Relaxed structures from a DFT study of Mg on Ag's site in Ag (Fm-3m)

They can include metastable forms and reference structures, such as a clean host or a free molecule. Learned potentials proposed many of the starting structures, and made any amorphous part.

A periodic cell (Ag215Mg), relaxed in r2SCAN:
216
Lattice="0 12.314 12.314 12.314 0 12.314 12.314 12.314 0" pbc="T T T"
Mg 0 0 0
Ag 2.052 2.052 0
Ag 4.107 4.107 0
Ag 6.157 6.157 0
Ag 8.207 8.207 0
Ag 10.262 10.262 0
Ag 2.052 0 2.052
Ag 0 2.052 2.052
Ag 4.106 2.054 2.054
Ag 2.054 4.106 2.054
Ag 6.158 4.105 2.053
Ag 4.105 6.158 2.053
Ag 8.209 6.156 2.053
Ag 6.156 8.209 2.053
Ag 10.26 8.208 2.054
Ag 8.208 10.26 2.054
Ag 12.314 10.262 2.052
Ag 10.262 12.314 2.052
Ag 4.107 0 4.107
Ag 2.054 2.054 4.106
Ag 6.158 2.053 4.105
Ag 0 4.107 4.107
Ag 4.106 4.106 4.106
Ag 8.209 4.105 4.105
Ag 2.053 6.158 4.105
Ag 6.157 6.157 4.105
Ag 10.261 6.156 4.105
Ag 4.105 8.209 4.105
Ag 8.208 8.208 4.106
Ag 12.314 8.207 4.107
Ag 6.156 10.261 4.105
Ag 10.26 10.26 4.106
Ag 14.368 10.26 4.106
Ag 8.207 12.314 4.107
Ag 12.314 12.314 4.102
Ag 10.26 14.368 4.106
Ag 6.157 0 6.157
Ag 4.105 2.053 6.158
Ag 8.209 2.053 6.156
Ag 2.053 4.105 6.158
Ag 6.157 4.105 6.157
Ag 10.261 4.105 6.156
Ag 0 6.157 6.157
Ag 4.105 6.157 6.157
Ag 8.209 6.157 6.157
Ag 12.314 6.157 6.157
Ag 2.053 8.209 6.156
Ag 6.157 8.209 6.157
Ag 10.261 8.209 6.158
Ag 14.367 8.209 6.158
Ag 4.105 10.261 6.156
Ag 8.209 10.261 6.158
Ag 12.314 10.262 6.156
Ag 16.419 10.261 6.158
Ag 6.157 12.314 6.157
Ag 10.262 12.314 6.156
Ag 14.366 12.314 6.156
Ag 8.209 14.367 6.158
Ag 12.314 14.366 6.156
Ag 10.261 16.419 6.158
Ag 8.207 0 8.207
Ag 6.156 2.053 8.209
Ag 10.26 2.054 8.208
Ag 4.105 4.105 8.209
Ag 8.208 4.106 8.208
Ag 12.314 4.107 8.207
Ag 2.053 6.156 8.209
Ag 6.157 6.157 8.209
Ag 10.261 6.158 8.209
Ag 14.367 6.158 8.209
Ag 0 8.207 8.207
Ag 4.106 8.208 8.208
Ag 8.209 8.209 8.209
Ag 12.314 8.209 8.209
Ag 16.419 8.209 8.209
Ag 2.054 10.26 8.208
Ag 6.158 10.261 8.209
Ag 10.262 10.262 8.209
Ag 14.366 10.262 8.209
Ag 18.47 10.261 8.209
Ag 4.107 12.314 8.207
Ag 8.209 12.314 8.209
Ag 12.314 12.314 8.209
Ag 16.419 12.314 8.209
Ag 6.158 14.367 8.209
Ag 10.262 14.366 8.209
Ag 14.366 14.366 8.209
Ag 8.209 16.419 8.209
Ag 12.314 16.419 8.209
Ag 10.261 18.47 8.209
Ag 10.262 0 10.262
Ag 8.208 2.054 10.26
Ag 12.314 2.052 10.262
Ag 6.156 4.105 10.261
Ag 10.26 4.106 10.26
Ag 14.368 4.106 10.26
Ag 4.105 6.156 10.261
Ag 8.209 6.158 10.261
Ag 12.314 6.156 10.262
Ag 16.419 6.158 10.261
Ag 2.054 8.208 10.26
Ag 6.158 8.209 10.261
Ag 10.262 8.209 10.262
Ag 14.366 8.209 10.262
Ag 18.47 8.209 10.261
Ag 0 10.262 10.262
Ag 4.106 10.26 10.26
Ag 8.209 10.262 10.262
Ag 12.314 10.262 10.262
Ag 16.419 10.262 10.262
Ag 20.522 10.26 10.26
Ag 2.052 12.314 10.262
Ag 6.156 12.314 10.262
Ag 10.262 12.314 10.262
Ag 14.366 12.314 10.262
Ag 18.472 12.314 10.262
Ag 4.106 14.368 10.26
Ag 8.209 14.366 10.262
Ag 12.314 14.366 10.262
Ag 16.419 14.366 10.262
Ag 6.158 16.419 10.261
Ag 10.262 16.419 10.262
Ag 14.366 16.419 10.262
Ag 8.209 18.47 10.261
Ag 12.314 18.472 10.262
Ag 10.26 20.522 10.26
Ag 10.262 2.052 12.314
Ag 8.207 4.107 12.314
Ag 12.314 4.102 12.314
Ag 6.157 6.157 12.314
Ag 10.262 6.156 12.314
Ag 14.366 6.156 12.314
Ag 4.107 8.207 12.314
Ag 8.209 8.209 12.314
Ag 12.314 8.209 12.314
Ag 16.419 8.209 12.314
Ag 2.052 10.262 12.314
Ag 6.156 10.262 12.314
Ag 10.262 10.262 12.314
Ag 14.366 10.262 12.314
Ag 18.472 10.262 12.314
Ag 4.102 12.314 12.314
Ag 8.209 12.314 12.314
Ag 12.314 12.314 12.314
Ag 16.419 12.314 12.314
Ag 20.526 12.314 12.314
Ag 6.156 14.366 12.314
Ag 10.262 14.366 12.314
Ag 14.366 14.366 12.314
Ag 18.472 14.366 12.314
Ag 8.209 16.419 12.314
Ag 12.314 16.419 12.314
Ag 16.419 16.419 12.314
Ag 10.262 18.472 12.314
Ag 14.366 18.472 12.314
Ag 12.314 20.526 12.314
Ag 10.26 4.106 14.368
Ag 8.209 6.158 14.367
Ag 12.314 6.156 14.366
Ag 6.158 8.209 14.367
Ag 10.262 8.209 14.366
Ag 14.366 8.209 14.366
Ag 4.106 10.26 14.368
Ag 8.209 10.262 14.366
Ag 12.314 10.262 14.366
Ag 16.419 10.262 14.366
Ag 6.156 12.314 14.366
Ag 10.262 12.314 14.366
Ag 14.366 12.314 14.366
Ag 18.472 12.314 14.366
Ag 8.209 14.366 14.366
Ag 12.314 14.366 14.366
Ag 16.419 14.366 14.366
Ag 20.522 14.368 14.368
Ag 10.262 16.419 14.366
Ag 14.366 16.419 14.366
Ag 18.47 16.419 14.367
Ag 12.314 18.472 14.366
Ag 16.419 18.47 14.367
Ag 14.368 20.522 14.368
Ag 10.261 6.158 16.419
Ag 8.209 8.209 16.419
Ag 12.314 8.209 16.419
Ag 6.158 10.261 16.419
Ag 10.262 10.262 16.419
Ag 14.366 10.262 16.419
Ag 8.209 12.314 16.419
Ag 12.314 12.314 16.419
Ag 16.419 12.314 16.419
Ag 10.262 14.366 16.419
Ag 14.366 14.366 16.419
Ag 18.47 14.367 16.419
Ag 12.314 16.419 16.419
Ag 16.419 16.419 16.419
Ag 20.522 16.42 16.42
Ag 14.367 18.47 16.419
Ag 18.471 18.471 16.419
Ag 16.42 20.522 16.42
Ag 10.261 8.209 18.47
Ag 8.209 10.261 18.47
Ag 12.314 10.262 18.472
Ag 10.262 12.314 18.472
Ag 14.366 12.314 18.472
Ag 12.314 14.366 18.472
Ag 16.419 14.367 18.47
Ag 14.367 16.419 18.47
Ag 18.471 16.419 18.471
Ag 16.419 18.471 18.471
Ag 20.523 18.471 18.471
Ag 18.471 20.523 18.471
Ag 10.26 10.26 20.522
Ag 12.314 12.314 20.526
Ag 14.368 14.368 20.522
Ag 16.42 16.42 20.522
Ag 18.471 18.471 20.523
Ag 20.522 20.522 20.522
